Relaxed structures: P63/mmc LiO(11-20) on P42/mnm TiO2(100)

1 cell of LiO(11-20) on 3 of TiO2(100), with [1-100] along [01-1]; the film is strained by +4.8% and −4.3% in the plane and −0.3% along its normal. The learned potential PET-MAD placed the film on the substrate, for up to three pairs of terminations. DFT then relaxed up to 6 Å on each side of the interface, with the rest of the substrate held and the rest of the film rigid, and the same atoms of each slab alone.

The interface (44 Li, 92 O and 24 Ti atoms), relaxed in r2SCAN+rVV10:
160
Lattice="2.9574 4.5875 0 -5.9148 4.5875 0 0 0 48" pbc="T T F"
O -0.002 1.715 6.602
O -2.959 6.302 6.602
O -0.002 6.302 6.602
Ti -1.482 2.211 7.577
Ti -4.44 6.798 7.577
Ti -1.482 6.798 7.577
O -2.955 3.413 8.359
O 0.003 3.413 8.359
O -2.955 8 8.359
O -4.435 5.592 8.945
O -1.478 5.592 8.945
O 1.48 5.592 8.945
Ti -2.967 4.555 9.819
Ti -0.01 4.555 9.819
Ti -2.967 9.142 9.819
O -4.437 3.74 10.714
O -1.479 3.74 10.714
O 1.478 3.74 10.714
O 0 1.45 11.228
O -2.957 6.037 11.228
O 0.001 6.037 11.228
Ti -1.479 2.294 12.133
Ti 1.479 2.294 12.133
Ti -1.479 6.881 12.133
O -2.957 3.192 13.03
O 0 3.192 13.03
O -2.957 7.779 13.03
O -4.436 5.485 13.528
O -1.479 5.485 13.528
O 1.479 5.485 13.528
Ti 0 0 14.426
Ti -2.957 4.587 14.426
Ti 0 4.588 14.426
O -4.436 3.689 15.324
O -1.479 3.689 15.324
O 1.479 3.689 15.324
O 0 1.396 15.822
O -2.957 5.983 15.822
O 0 5.983 15.822
Ti -1.479 2.294 16.72
Ti 1.479 2.294 16.72
Ti -1.479 6.881 16.72
O -2.957 3.192 17.618
O 0 3.192 17.618
O -2.957 7.779 17.618
O -4.436 5.485 18.116
O -1.479 5.485 18.116
O 1.479 5.485 18.116
Ti 0 0 19.014
Ti -2.957 4.587 19.014
Ti 0 4.588 19.014
O -4.425 3.712 19.908
O -1.485 3.684 19.887
O 1.477 3.69 19.881
O -0.004 1.374 20.441
O -2.937 5.998 20.441
O -0.008 5.982 20.46
Ti -1.517 2.256 21.264
Ti -4.391 6.806 21.291
Ti -1.486 7.007 21.413
O -0.006 3.282 22.069
O -2.918 3.287 22.195
O -2.986 7.882 22.167
O -4.436 5.644 22.811
O -1.488 5.659 22.766
O 1.514 5.671 22.845
Ti 0.032 4.506 23.36
Ti -2.949 4.649 23.653
Ti 2.908 4.565 23.733
O -4.45 3.716 24.402
O 1.384 3.656 24.399
O -1.313 3.936 24.527
O -2.929 5.81 25.268
Li -0.177 2.741 25.531
O -0.172 0.835 25.605
Li -3.5 7.5 25.904
O -1.507 1.38 25.996
Li -3.847 3.271 26.024
Li -1.144 5.09 26.078
O -3.082 4.925 26.43
Li -4.876 5.335 27.286
O 1.1 2.907 27.437
Li 1.387 4.803 27.42
Li -1.875 2.683 27.511
O -0.195 3.71 27.482
O -0.871 6.664 27.467
O -2.095 7.592 27.501
Li -2.484 5.798 27.869
O -0.364 0.586 28.973
O -1.629 1.423 29.046
Li 0.027 2.512 29.029
Li -3.947 3.325 29.045
O -2.361 4.386 29.116
Li -0.483 5.138 29.091
Li -3.473 7.699 29.063
O -3.633 5.234 29.15
Li -1.987 2.94 30.6
O 1.125 2.934 30.6
O -0.149 3.76 30.598
Li 1.469 4.863 30.6
Li -4.945 5.233 30.6
Li -2.484 5.606 30.601
O -0.868 6.712 30.604
O -2.143 7.537 30.599
O -0.354 0.641 32.145
O -1.628 1.467 32.144
Li -0.009 2.569 32.146
Li -3.962 3.313 32.147
O -2.347 4.418 32.15
O -3.622 5.243 32.145
Li -0.508 5.234 32.146
Li -3.466 7.527 32.146
Li -1.987 2.94 33.692
O 1.125 2.934 33.691
O -0.149 3.76 33.69
Li 1.469 4.863 33.691
Li -4.945 5.233 33.691
Li -2.484 5.606 33.692
O -0.868 6.712 33.696
O -2.143 7.537 33.691
O -0.354 0.641 35.237
O -1.628 1.467 35.236
Li -0.009 2.569 35.237
Li -3.962 3.313 35.238
O -2.347 4.418 35.242
O -3.622 5.243 35.236
Li -0.508 5.234 35.238
Li -3.466 7.527 35.237
Li -1.987 2.94 36.784
O 1.125 2.934 36.783
O -0.149 3.76 36.782
Li 1.469 4.863 36.783
Li -4.945 5.233 36.783
Li -2.484 5.606 36.784
O -0.868 6.712 36.787
O -2.143 7.537 36.782
Li -0.51 5.239 38.229
O -0.389 0.575 38.303
O -1.633 1.459 38.303
Li -0.036 2.533 38.326
Li -3.937 3.352 38.325
O -2.338 4.428 38.31
O -3.583 5.309 38.303
Li -3.467 7.529 38.301
Li 1.412 4.795 39.818
Li -2.429 5.682 39.82
O 1.023 2.765 39.913
Li -1.986 2.95 39.928
O -0.176 3.692 39.941
Li -4.947 5.235 39.864
O -0.838 6.788 39.949
O -2.041 7.708 39.909
Li -0.509 5.24 41.245
Li -3.466 7.534 41.177
O 2.467 4.949 41.346
O -3.486 5.526 41.345
Li -0.12 2.182 41.424
Li -3.841 3.695 41.418
O -2.279 4.599 41.365
O 1.263 5.88 41.363

The strained slab of P63/mmc LiO(11-20) alone (44 Li and 44 O atoms), relaxed in r2SCAN+rVV10:
88
Lattice="2.9574 4.5875 0 -5.9148 4.5875 0 0 0 28.8" pbc="T T F"
Li -0.08 2.172 6.636
Li -3.858 3.709 6.645
O -0.462 0.361 6.741
O -1.667 1.299 6.729
O -2.276 4.59 6.73
O -3.484 5.524 6.741
Li -0.493 5.237 6.841
Li -3.45 7.531 6.908
Li -1.969 2.939 8.096
O -0.163 3.697 8.144
O -0.824 6.78 8.147
O 1.034 2.762 8.167
Li -4.931 5.238 8.229
O -2.023 7.712 8.171
Li 1.433 4.802 8.268
Li -2.42 5.672 8.268
O -0.376 0.575 9.793
O -1.619 1.46 9.792
Li -0.035 2.545 9.757
Li -3.912 3.35 9.758
O -2.327 4.435 9.796
Li -0.494 5.242 9.832
O -3.572 5.318 9.794
Li -3.452 7.529 9.774
Li -1.975 2.946 11.315
O 1.137 2.941 11.314
O -0.137 3.767 11.313
Li 1.482 4.869 11.315
Li -4.932 5.24 11.315
Li -2.471 5.613 11.316
O -0.856 6.718 11.319
O -2.131 7.543 11.314
O -0.342 0.647 12.86
O -1.615 1.473 12.859
Li 0.003 2.575 12.86
Li -3.95 3.319 12.861
O -2.335 4.425 12.864
O -3.61 5.249 12.86
Li -0.496 5.24 12.861
Li -3.454 7.533 12.86
Li -1.975 2.946 14.407
O 1.137 2.941 14.406
O -0.137 3.767 14.405
Li 1.482 4.869 14.406
Li -4.932 5.24 14.406
Li -2.471 5.613 14.407
O -0.856 6.718 14.41
O -2.131 7.543 14.405
O -0.342 0.647 15.952
O -1.615 1.473 15.951
Li 0.003 2.575 15.952
Li -3.95 3.319 15.953
O -2.335 4.425 15.956
O -3.61 5.249 15.951
Li -0.496 5.24 15.953
Li -3.454 7.533 15.952
Li -1.975 2.946 17.498
O 1.137 2.941 17.497
O -0.137 3.767 17.496
Li 1.482 4.869 17.498
Li -4.932 5.24 17.498
Li -2.471 5.613 17.499
O -0.856 6.718 17.502
O -2.131 7.543 17.497
Li -0.498 5.245 18.944
O -0.377 0.581 19.018
O -1.621 1.465 19.017
Li -0.024 2.539 19.041
Li -3.925 3.359 19.04
O -2.326 4.434 19.024
O -3.57 5.316 19.017
Li -3.455 7.535 19.015
Li 1.424 4.801 20.533
Li -2.417 5.688 20.534
O 1.035 2.771 20.628
Li -1.974 2.956 20.643
Li -4.934 5.241 20.579
O -2.029 7.714 20.624
O -0.164 3.698 20.656
O -0.826 6.794 20.663
Li -3.453 7.54 21.892
Li -0.497 5.246 21.959
Li -0.108 2.189 22.139
Li -3.829 3.701 22.133
O -2.267 4.606 22.08
O 2.479 4.955 22.061
O -3.474 5.533 22.06
O 1.275 5.886 22.077
